Relaxed structures from a DFT study of Si(nPr)Cl3 adsorbed on amorphous SiO2 with 4.1 OH per nm²

They can include metastable forms and reference structures, such as a clean host or a free molecule. Learned potentials proposed many of the starting structures, and made any amorphous part.

A slab (C3Cl3H19O60Si30), relaxed in r2SCAN+rVV10 with the first 34 atoms held:
115
Lattice="12.0481 0 0 -0.1842 12.0409 0 0 0 32" pbc="T T F"
H 6.495 8.504 5
H 1.397 2.37 5.221
H 5.891 4.253 5.189
H 11.44 11.547 5.236
O 0.269 11.591 5.618
O 0.771 2.226 5.933
O 8.161 3.645 6.092
H 10.633 4.226 6.212
Si 6.606 3.958 6.436
Si 6.571 8.685 6.449
Si 0.771 0.764 6.654
O 7.192 10.182 6.744
H 2.94 4.14 6.884
Si 9.444 3.98 7.027
O 5.941 2.668 7.147
O 7.549 7.546 7.092
O 5.076 8.57 7.086
O 2.237 0.405 7.21
O 6.488 5.182 7.481
O 9.145 0.083 7.704
O 11.695 0.874 7.784
O 9.067 5.368 7.81
O 3.884 10.753 7.875
O 9.703 2.679 7.951
Si 7.654 6.183 7.968
Si 7.948 10.878 8
Si 3.326 0.06 8.346
Si 10.2 1.178 8.301
Si 4.285 9.267 8.312
O 8.806 9.659 8.647
O 2.967 8.441 8.835
O 6.863 11.426 9.101
O 5.329 9.28 9.562
O 2.308 11.819 9.685
Si 3.015 4.292 8.33
O 3.001 5.888 8.455
O 4.469 1.167 8.661
Si 5.366 2.516 8.668
O 4.386 3.75 8.989
O 1.811 3.583 9.158
O 7.326 6.416 9.538
Si 2.85 7.018 9.568
O 6.534 2.625 9.8
O 10.354 1.09 9.902
Si 9.201 9.475 10.216
O 1.409 6.779 10.281
O 10.682 10.006 10.517
O 11.732 3.266 10.555
O 4.14 7.023 10.562
Si 1.298 3.302 10.67
O 9.007 7.96 10.71
Si 7.109 11.488 10.705
O 9.048 3.175 10.781
Si 10.454 2.351 10.924
Si 4.965 8.394 10.907
O 7.965 0.86 11.031
Si 7.611 2.433 11.002
Si 7.663 7.082 10.966
Si 2.022 0.274 11.147
O 8.181 10.36 11.104
O 1.954 1.911 11.231
O 0.352 11.772 11.4
O 6.411 7.993 11.487
O 1.693 4.564 11.649
Si 1.182 6.117 11.749
O 5.869 11.318 11.73
O 3.969 9.242 11.848
Si 11.424 10.574 11.835
O 7.951 6.057 12.175
O 2.796 11.62 12.26
O 10.731 1.814 12.411
H 4.185 5.039 12.427
O 11.726 6.132 12.364
O 0.215 9.304 12.385
O 7.112 2.76 12.504
O 1.975 7.171 12.714
O 10.383 11.236 12.911
Si 3.385 10.268 12.956
H 5.687 4.684 13.271
C 4.725 5.193 13.363
Si 1.178 8.447 13.375
Si 5.962 11.277 13.382
Si 10.292 0.71 13.511
H 2.887 3.038 13.527
H 4.91 6.262 13.478
H 8.051 10.472 13.565
Si 8.253 6.475 13.733
O 8.729 0.971 13.806
O 9.724 7.186 13.753
O 6.208 0.737 13.943
Si 7.364 1.867 13.867
Si 11.21 6.594 13.858
O 2.288 9.5 13.879
O 7.156 10.286 13.873
O 4.592 10.653 13.937
H 4.472 2.577 14.127
H 7.09 8.382 14.156
C 3.581 3.169 14.365
O 7.14 7.436 14.366
O 0.179 7.736 14.441
C 3.943 4.649 14.55
O 8.346 5.12 14.632
H 3.027 5.233 14.691
O 11.064 0.93 14.901
O 11.097 5.315 14.855
H 11.997 0.722 15.013
H 9.246 4.942 14.954
H 7.511 3.724 15.052
H 11.857 4.789 15.128
O 7.218 2.796 15.154
Cl 2.237 0.459 15.483
H 4.535 4.776 15.461
Si 2.853 2.391 15.861
Cl 1.177 3.417 16.493
Cl 4.152 2.332 17.412

A slab (C3Cl3H19O60Si30), relaxed in r2SCAN+rVV10 with the first 34 atoms held:
115
Lattice="12.0481 0 0 -0.1842 12.0409 0 0 0 32" pbc="T T F"
H 6.495 8.504 5
H 1.397 2.37 5.221
H 5.891 4.253 5.189
H 11.44 11.547 5.236
O 0.269 11.591 5.618
O 0.771 2.226 5.933
O 8.161 3.645 6.092
H 10.633 4.226 6.212
Si 6.606 3.958 6.436
Si 6.571 8.685 6.449
Si 0.771 0.764 6.654
O 7.192 10.182 6.744
H 2.94 4.14 6.884
Si 9.444 3.98 7.027
O 5.941 2.668 7.147
O 7.549 7.546 7.092
O 5.076 8.57 7.086
O 2.237 0.405 7.21
O 6.488 5.182 7.481
O 9.145 0.083 7.704
O 11.695 0.874 7.784
O 9.067 5.368 7.81
O 3.884 10.753 7.875
O 9.703 2.679 7.951
Si 7.654 6.183 7.968
Si 7.948 10.878 8
Si 3.326 0.06 8.346
Si 10.2 1.178 8.301
Si 4.285 9.267 8.312
O 8.806 9.659 8.647
O 2.967 8.441 8.835
O 6.863 11.426 9.101
O 5.329 9.28 9.562
O 2.308 11.819 9.685
Si 3.013 4.29 8.329
O 2.996 5.886 8.457
O 4.469 1.167 8.661
Si 5.366 2.517 8.668
O 4.385 3.75 8.989
O 1.81 3.574 9.152
O 7.324 6.415 9.537
Si 2.846 7.019 9.566
O 6.534 2.628 9.8
O 10.354 1.092 9.902
Si 9.196 9.475 10.217
O 1.403 6.791 10.276
O 10.679 10.004 10.514
O 11.735 3.267 10.558
O 4.136 7.021 10.564
Si 1.302 3.302 10.668
O 9.003 7.96 10.712
Si 7.106 11.49 10.706
O 9.049 3.178 10.778
Si 10.455 2.354 10.922
Si 4.963 8.393 10.906
O 7.963 0.863 11.029
Si 7.612 2.436 11
Si 7.66 7.081 10.966
Si 2.018 0.276 11.144
O 8.176 10.361 11.104
O 1.957 1.911 11.229
O 0.345 11.777 11.393
O 6.407 7.991 11.488
O 1.701 4.573 11.631
Si 1.18 6.12 11.74
O 5.865 11.326 11.731
O 3.968 9.241 11.847
Si 11.422 10.576 11.83
O 7.942 6.054 12.176
O 2.782 11.61 12.258
O 10.725 1.819 12.412
O 11.723 6.13 12.356
O 0.216 9.308 12.382
O 7.119 2.766 12.505
H 4.357 5.531 12.69
O 1.971 7.172 12.709
O 10.38 11.236 12.906
Si 3.379 10.264 12.953
Si 1.176 8.448 13.372
Si 5.951 11.29 13.384
Si 10.289 0.708 13.505
H 3.426 3.399 13.562
H 5.6 4.652 13.579
H 8.042 10.509 13.622
C 4.645 5.172 13.679
Si 8.25 6.476 13.731
O 9.722 7.183 13.745
O 8.722 0.947 13.798
Si 11.209 6.593 13.849
O 6.198 0.75 13.945
Si 7.368 1.863 13.861
O 2.286 9.496 13.881
O 7.139 10.294 13.882
O 4.581 10.663 13.937
H 7.079 8.381 14.137
C 3.59 4.234 14.25
H 2.632 4.762 14.326
H 4.798 6.039 14.324
O 7.141 7.44 14.366
O 0.175 7.734 14.436
O 8.346 5.126 14.639
O 11.097 5.314 14.846
O 11.058 0.924 14.899
H 12.017 0.875 14.96
H 7.548 3.721 15.044
H 9.249 4.951 14.955
Cl 2.34 0.999 15.083
O 7.266 2.789 15.157
H 11.861 4.815 15.158
H 4.944 3.155 15.568
C 3.99 3.693 15.627
H 4.146 4.513 16.339
Si 2.771 2.545 16.377
Cl 0.978 3.493 16.756
Cl 3.411 1.743 18.125

A slab (C3Cl3H19O60Si30), relaxed in r2SCAN+rVV10 with the first 34 atoms held:
115
Lattice="12.0481 0 0 -0.1842 12.0409 0 0 0 32" pbc="T T F"
H 6.495 8.504 5
H 1.397 2.37 5.221
H 5.891 4.253 5.189
H 11.44 11.547 5.236
O 0.269 11.591 5.618
O 0.771 2.226 5.933
O 8.161 3.645 6.092
H 10.633 4.226 6.212
Si 6.606 3.958 6.436
Si 6.571 8.685 6.449
Si 0.771 0.764 6.654
O 7.192 10.182 6.744
H 2.94 4.14 6.884
Si 9.444 3.98 7.027
O 5.941 2.668 7.147
O 7.549 7.546 7.092
O 5.076 8.57 7.086
O 2.237 0.405 7.21
O 6.488 5.182 7.481
O 9.145 0.083 7.704
O 11.695 0.874 7.784
O 9.067 5.368 7.81
O 3.884 10.753 7.875
O 9.703 2.679 7.951
Si 7.654 6.183 7.968
Si 7.948 10.878 8
Si 3.326 0.06 8.346
Si 10.2 1.178 8.301
Si 4.285 9.267 8.312
O 8.806 9.659 8.647
O 2.967 8.441 8.835
O 6.863 11.426 9.101
O 5.329 9.28 9.562
O 2.308 11.819 9.685
Si 3.015 4.293 8.329
O 3.009 5.889 8.461
O 4.472 1.164 8.66
Si 5.366 2.515 8.669
O 4.385 3.748 8.988
O 1.806 3.584 9.146
O 7.32 6.419 9.536
Si 2.847 7.02 9.57
O 6.529 2.624 9.809
O 10.351 1.095 9.902
Si 9.193 9.47 10.216
O 1.399 6.797 10.269
O 11.731 3.276 10.545
O 10.679 9.996 10.495
O 4.13 7.029 10.577
Si 1.299 3.312 10.663
O 8.996 7.958 10.72
Si 7.107 11.491 10.704
O 9.045 3.183 10.769
Si 10.454 2.365 10.911
Si 4.957 8.401 10.912
O 7.97 0.861 11.029
Si 7.614 2.433 11.003
Si 7.65 7.08 10.968
Si 2.009 0.287 11.139
O 8.175 10.359 11.106
O 1.954 1.92 11.216
O 0.328 11.797 11.359
O 6.402 7.994 11.495
O 1.689 4.582 11.623
Si 1.173 6.126 11.733
O 5.865 11.331 11.728
O 3.967 9.261 11.85
Si 11.434 10.577 11.798
O 7.928 6.042 12.17
O 11.71 6.146 12.34
O 0.255 9.325 12.333
O 2.756 11.623 12.269
O 10.722 1.832 12.404
O 7.144 2.751 12.519
O 1.959 7.175 12.706
O 10.379 11.213 12.879
Si 3.365 10.279 12.957
Si 1.174 8.458 13.356
Si 5.949 11.276 13.379
Si 10.314 0.692 13.465
H 7.996 10.377 13.464
Cl 4.557 4.873 13.598
Si 8.24 6.435 13.729
O 9.696 7.172 13.75
O 8.754 0.918 13.804
Si 11.197 6.609 13.832
Si 7.398 1.838 13.864
O 2.281 9.499 13.886
O 7.123 10.251 13.857
O 4.566 10.684 13.94
O 6.231 0.726 13.96
H 6.999 8.284 14.153
O 7.111 7.354 14.4
O 0.127 7.789 14.401
O 8.384 5.078 14.622
O 11.268 0.946 14.747
Cl 1.873 3.35 14.822
O 11.137 5.33 14.838
H 9.3 4.913 14.906
H 7.595 3.685 15.042
H 11.913 4.768 14.954
O 7.328 2.751 15.173
Si 3.484 4.556 15.299
H 11.251 0.326 15.477
Cl 2.704 6.337 15.936
H 4.968 2.89 16.203
H 6.209 5.103 16.344
C 4.508 3.792 16.622
C 5.592 4.732 17.167
H 3.835 3.47 17.424
H 5.12 5.613 17.611
H 6.97 3.175 17.759
C 6.472 4.04 18.199
H 7.238 4.719 18.578
H 5.879 3.695 19.049

A slab (C3Cl3H19O60Si30), relaxed in r2SCAN+rVV10 with the first 34 atoms held:
115
Lattice="12.0481 0 0 -0.1842 12.0409 0 0 0 32" pbc="T T F"
H 6.495 8.504 5
H 1.397 2.37 5.221
H 5.891 4.253 5.189
H 11.44 11.547 5.236
O 0.269 11.591 5.618
O 0.771 2.226 5.933
O 8.161 3.645 6.092
H 10.633 4.226 6.212
Si 6.606 3.958 6.436
Si 6.571 8.685 6.449
Si 0.771 0.764 6.654
O 7.192 10.182 6.744
H 2.94 4.14 6.884
Si 9.444 3.98 7.027
O 5.941 2.668 7.147
O 7.549 7.546 7.092
O 5.076 8.57 7.086
O 2.237 0.405 7.21
O 6.488 5.182 7.481
O 9.145 0.083 7.704
O 11.695 0.874 7.784
O 9.067 5.368 7.81
O 3.884 10.753 7.875
O 9.703 2.679 7.951
Si 7.654 6.183 7.968
Si 7.948 10.878 8
Si 3.326 0.06 8.346
Si 10.2 1.178 8.301
Si 4.285 9.267 8.312
O 8.806 9.659 8.647
O 2.967 8.441 8.835
O 6.863 11.426 9.101
O 5.329 9.28 9.562
O 2.308 11.819 9.685
Si 3.023 4.299 8.33
O 3.027 5.896 8.451
O 4.47 1.165 8.661
Si 5.368 2.514 8.669
O 4.391 3.749 8.988
O 1.817 3.604 9.164
O 7.319 6.421 9.535
Si 2.854 7.017 9.569
O 6.533 2.618 9.806
O 10.355 1.096 9.902
Si 9.196 9.47 10.215
O 1.411 6.766 10.27
O 11.736 3.278 10.541
O 10.68 10 10.5
O 4.135 7.03 10.578
Si 1.303 3.317 10.674
O 8.998 7.958 10.716
Si 7.111 11.492 10.702
O 9.047 3.185 10.762
Si 10.457 2.369 10.908
Si 4.959 8.403 10.912
O 7.974 0.86 11.033
Si 7.618 2.434 11.002
Si 7.651 7.081 10.966
Si 2.011 0.286 11.14
O 8.179 10.36 11.105
O 1.957 1.92 11.225
O 0.331 11.798 11.367
O 6.406 8.002 11.491
O 1.685 4.57 11.664
Si 1.179 6.124 11.748
O 5.865 11.326 11.72
O 3.966 9.263 11.848
Si 11.428 10.584 11.806
O 7.921 6.045 12.169
O 11.712 6.153 12.344
O 2.762 11.627 12.272
O 10.726 1.842 12.401
O 0.242 9.333 12.355
O 7.147 2.755 12.514
O 1.962 7.194 12.698
O 10.373 11.227 12.884
Si 3.37 10.279 12.958
Si 1.171 8.462 13.363
Si 5.961 11.273 13.369
Si 10.319 0.709 13.47
Cl 4.732 5.01 13.485
H 8.014 10.387 13.453
Si 8.223 6.455 13.729
O 9.687 7.187 13.73
O 8.765 0.948 13.822
Si 11.182 6.617 13.83
O 7.142 10.26 13.846
O 6.244 0.725 13.943
Si 7.4 1.853 13.866
O 2.283 9.504 13.889
O 4.578 10.682 13.935
H 2.851 2.421 14.018
H 7.028 8.338 14.14
O 7.108 7.402 14.377
O 0.133 7.778 14.41
O 8.345 5.103 14.627
O 11.286 0.963 14.743
H 4.341 1.951 14.818
O 11.085 5.338 14.835
H 9.252 4.934 14.934
H 1.845 0.218 14.972
C 3.404 2.502 14.963
H 7.522 3.702 15.068
H 11.893 4.879 15.09
O 7.28 2.759 15.172
Si 3.862 4.273 15.173
H 11.325 0.312 15.445
Cl 2.162 5.399 15.538
C 2.372 0.4 15.912
H 3.135 11.901 15.874
C 2.599 1.893 16.116
H 1.637 2.405 16.201
H 1.594 12.015 16.724
Cl 5.07 4.609 16.772
H 3.126 2.058 17.061

A slab (C3Cl3H19O60Si30), relaxed in r2SCAN+rVV10 with the first 34 atoms held:
115
Lattice="12.0481 0 0 -0.1842 12.0409 0 0 0 32" pbc="T T F"
H 6.495 8.504 5
H 1.397 2.37 5.221
H 5.891 4.253 5.189
H 11.44 11.547 5.236
O 0.269 11.591 5.618
O 0.771 2.226 5.933
O 8.161 3.645 6.092
H 10.633 4.226 6.212
Si 6.606 3.958 6.436
Si 6.571 8.685 6.449
Si 0.771 0.764 6.654
O 7.192 10.182 6.744
H 2.94 4.14 6.884
Si 9.444 3.98 7.027
O 5.941 2.668 7.147
O 7.549 7.546 7.092
O 5.076 8.57 7.086
O 2.237 0.405 7.21
O 6.488 5.182 7.481
O 9.145 0.083 7.704
O 11.695 0.874 7.784
O 9.067 5.368 7.81
O 3.884 10.753 7.875
O 9.703 2.679 7.951
Si 7.654 6.183 7.968
Si 7.948 10.878 8
Si 3.326 0.06 8.346
Si 10.2 1.178 8.301
Si 4.285 9.267 8.312
O 8.806 9.659 8.647
O 2.967 8.441 8.835
O 6.863 11.426 9.101
O 5.329 9.28 9.562
O 2.308 11.819 9.685
Si 3.015 4.3 8.33
O 3.015 5.896 8.46
O 4.472 1.164 8.659
Si 5.366 2.514 8.669
O 4.382 3.745 8.988
O 1.801 3.612 9.156
O 7.321 6.423 9.534
Si 2.853 7.021 9.575
O 6.527 2.618 9.812
O 10.355 1.102 9.902
Si 9.199 9.472 10.213
O 1.412 6.788 10.289
O 11.721 3.296 10.547
O 10.68 10.011 10.49
O 4.138 7.028 10.578
Si 1.289 3.324 10.668
O 9.007 7.959 10.715
Si 7.108 11.487 10.706
O 9.037 3.178 10.79
Si 10.453 2.369 10.917
Si 4.966 8.399 10.912
O 7.969 0.855 11.037
Si 7.605 2.427 11.015
Si 7.663 7.079 10.964
Si 2.014 0.29 11.137
O 8.176 10.353 11.104
O 1.937 1.922 11.198
O 0.347 11.776 11.39
O 6.411 7.987 11.497
O 1.691 4.577 11.656
O 5.871 11.316 11.733
Si 1.18 6.129 11.758
O 3.972 9.256 11.848
Si 11.424 10.573 11.809
O 7.956 6.029 12.151
O 2.8 11.646 12.243
O 0.209 9.295 12.345
O 10.745 1.828 12.4
O 11.722 6.155 12.373
O 7.112 2.74 12.525
O 1.971 7.183 12.729
Si 3.378 10.296 12.938
O 10.362 11.221 12.877
Si 1.175 8.475 13.362
H 8.001 10.32 13.443
Si 5.968 11.251 13.385
Si 10.324 0.703 13.473
H 3.931 2.161 13.459
Si 8.284 6.388 13.714
O 9.718 7.167 13.747
O 8.774 0.972 13.828
Si 7.388 1.844 13.884
H 2.232 2.296 13.928
Si 11.225 6.627 13.869
O 2.258 9.556 13.851
O 7.134 10.215 13.852
O 4.575 10.67 13.938
O 6.26 0.694 13.973
H 2.884 4.72 14.248
H 6.984 8.183 14.183
C 3.237 2.079 14.299
H 4.633 4.65 14.361
O 7.127 7.252 14.409
O 0.164 7.799 14.441
H 3.256 1.045 14.645
O 8.47 5.003 14.552
O 11.297 0.931 14.744
C 3.711 4.486 14.93
H 9.361 4.885 14.921
O 11.212 5.36 14.892
H 7.582 3.672 15.083
O 7.248 2.759 15.184
C 3.616 3.032 15.42
H 11.238 0.341 15.496
H 11.945 5.256 15.511
Cl 3.926 7.622 15.73
H 4.577 2.745 15.854
H 2.874 2.951 16.222
Si 3.622 5.698 16.311
Cl 1.712 5.606 17.119
Cl 4.926 5.244 17.803
